Relaxed point defects in B3GeNa (R-3m)

Each is one defect in a periodic cell, named by the atoms that it adds and removes. Nearby atoms may have rearranged, and its site needn't be the most stable one. Unless it was free, the lattice is the bulk crystal's, which may come from another functional.

Ga in place of one Ge atom (B36GaGe11Na12, charge -1), loosely relaxed in r2SCAN+rVV10:
60
Lattice="-2.555 -7.3756 5.4185 -7.6649 1.4751 5.4185 -7.6649 -1.4751 -5.4185" pbc="T T T"
Na -7.661 -1.474 -1.614
Ge -10.229 -2.952 -1.486
Ge -5.107 -2.953 -1.49
B -7.671 -5.448 -0.749
B -11.91 -3.913 -0.7
B -8.541 -3.931 -0.719
B -6.797 -3.929 -0.72
B -10.232 -1.006 -0.714
B -5.097 -1.003 -0.718
B -10.223 -7.845 0.728
B -8.531 -4.95 0.685
B -11.893 -4.926 0.722
B -6.8 -4.949 0.683
B -12.764 -3.417 0.734
B -7.666 -3.432 0.72
B -14.459 -0.5 0.732
B -11.109 -0.495 0.692
B -9.361 -0.5 0.724
B -5.965 -0.498 0.721
B -4.218 -0.489 0.688
B -0.874 -0.504 0.731
Ge -10.21 -5.896 1.478
Ge -12.771 -1.465 1.503
Ga -7.661 -1.473 1.482
Ge -2.559 -1.47 1.494
Na -15.336 -2.949 1.732
Na -12.772 -7.378 1.823
Na -7.681 -7.376 1.81
Na -10.169 -2.915 1.778
Na -5.168 -2.921 1.754
Na -7.654 -4.39 3.549
Na -10.177 -0.013 3.548
Na -12.773 -4.425 3.619
Na -2.552 -4.428 3.606
Na -5.146 -0.019 3.551
Ge -15.349 -5.922 3.911
Ge -10.22 -5.903 3.941
Ge -5.102 -5.897 3.922
Ge -7.664 -1.484 3.923
B -17.021 -6.884 4.715
B -13.668 -6.875 4.683
B -11.916 -6.87 4.706
B -8.525 -6.871 4.702
B -6.777 -6.865 4.678
B -3.427 -6.88 4.716
B -10.217 -3.948 4.701
B -5.108 -3.947 4.712
B -11.088 -2.442 4.709
B -9.339 -2.433 4.73
B -5.995 -2.438 4.741
B -7.67 0.448 4.738
B -12.798 -6.369 6.113
B -7.64 -6.363 6.105
B -11.098 -3.46 6.128
B -9.353 -3.458 6.136
B -10.23 -1.947 6.147
B -5.972 -3.455 6.15
Ge -12.781 -4.425 6.884
Ge -7.664 -4.429 6.893
Na -10.224 -5.961 7.181

Ga in place of one Ge atom (B36GaGe11Na12, charge +1), loosely relaxed in r2SCAN+rVV10:
60
Lattice="-2.555 -7.3756 5.4185 -7.6649 1.4751 5.4185 -7.6649 -1.4751 -5.4185" pbc="T T T"
Na -7.669 -1.453 -1.891
Ge -5.14 -2.956 -1.463
Ge -10.205 -2.944 -1.461
B -7.664 -5.429 -0.685
B -11.891 -3.924 -0.716
B -10.227 -1.016 -0.663
B -5.111 -1.01 -0.691
B -8.552 -3.91 -0.634
B -6.799 -3.914 -0.639
B -10.246 -7.877 0.691
B -8.553 -4.987 0.74
B -6.794 -4.966 0.742
B -11.918 -4.945 0.702
B -12.774 -3.417 0.703
B -14.459 -0.525 0.674
B -11.138 -0.491 0.726
B -4.218 -0.496 0.712
B -0.893 -0.529 0.672
B -9.411 -0.479 0.822
B -5.957 -0.492 0.767
B -7.674 -3.498 0.854
Ga -7.676 -1.474 1.325
Ge -10.24 -5.934 1.511
Ge -12.803 -1.484 1.491
Ge -2.546 -1.478 1.492
Na -12.8 -7.378 1.813
Na -7.67 -7.381 1.839
Na -10.214 -2.954 1.797
Na -5.14 -2.945 1.776
Na -15.343 -2.97 2.002
Na -7.668 -4.444 3.58
Na -2.573 -4.425 3.6
Na -10.239 -0.009 3.574
Na -5.095 0 3.555
Na -12.767 -4.428 3.656
Ge -15.332 -5.897 3.901
Ge -5.121 -5.91 3.921
Ge -10.23 -5.926 3.96
Ge -7.667 -1.489 4.122
B -7.674 0.503 4.624
B -17.012 -6.861 4.685
B -13.656 -6.866 4.724
B -8.54 -6.871 4.732
B -6.789 -6.871 4.702
B -3.449 -6.874 4.683
B -10.226 -3.966 4.699
B -5.109 -3.975 4.694
B -9.37 -2.459 4.699
B -5.954 -2.469 4.659
B -11.106 -2.447 4.706
B -11.907 -6.87 4.766
B -7.648 -6.363 6.13
B -11.098 -3.464 6.126
B -9.353 -3.476 6.124
B -5.995 -3.47 6.106
B -10.234 -1.948 6.139
B -12.809 -6.354 6.152
Ge -12.776 -4.425 6.908
Ge -7.664 -4.414 6.891
Na -10.231 -5.926 7.183

Ga in place of one Ge atom (B36GaGe11Na12, atomic moments summing to 0.7 μB), loosely relaxed in r2SCAN+rVV10:
60
Lattice="-2.555 -7.3756 5.4185 -7.6649 1.4751 5.4185 -7.6649 -1.4751 -5.4185" pbc="T T T"
Na -7.657 -1.468 -1.762
Ge -10.211 -2.942 -1.483
Ge -5.119 -2.946 -1.481
B -7.664 -5.439 -0.722
B -11.894 -3.919 -0.717
B -8.543 -3.922 -0.682
B -6.795 -3.923 -0.686
B -10.225 -1.007 -0.69
B -5.099 -1.003 -0.706
B -10.231 -7.855 0.702
B -8.538 -4.969 0.709
B -6.792 -4.959 0.707
B -11.901 -4.933 0.705
B -12.767 -3.415 0.708
B -14.457 -0.508 0.696
B -11.121 -0.487 0.706
B -5.954 -0.489 0.743
B -4.211 -0.487 0.697
B -0.879 -0.511 0.696
B -7.665 -3.467 0.781
B -9.384 -0.481 0.771
Ga -7.665 -1.473 1.415
Ge -10.225 -5.915 1.499
Ge -12.786 -1.476 1.487
Ge -2.55 -1.476 1.493
Na -12.78 -7.374 1.812
Na -7.678 -7.376 1.826
Na -10.187 -2.93 1.78
Na -5.151 -2.931 1.758
Na -15.334 -2.951 1.854
Na -12.769 -4.422 3.627
Na -7.659 -4.419 3.563
Na -2.555 -4.427 3.585
Na -10.21 -0.004 3.563
Na -5.119 -0.008 3.557
Ge -15.334 -5.902 3.897
Ge -10.219 -5.908 3.934
Ge -5.105 -5.896 3.906
Ge -7.667 -1.48 3.999
B -17.013 -6.866 4.693
B -13.658 -6.866 4.699
B -11.908 -6.866 4.731
B -8.529 -6.866 4.715
B -6.779 -6.864 4.686
B -3.435 -6.871 4.693
B -10.221 -3.958 4.695
B -5.103 -3.961 4.696
B -5.969 -2.455 4.691
B -11.096 -2.445 4.701
B -9.354 -2.447 4.704
B -7.67 0.483 4.676
B -12.801 -6.354 6.127
B -7.638 -6.357 6.114
B -11.094 -3.46 6.122
B -9.348 -3.463 6.122
B -5.98 -3.459 6.12
B -10.226 -1.945 6.134
Ge -12.774 -4.426 6.903
Ge -7.663 -4.423 6.893
Na -10.222 -5.945 7.18
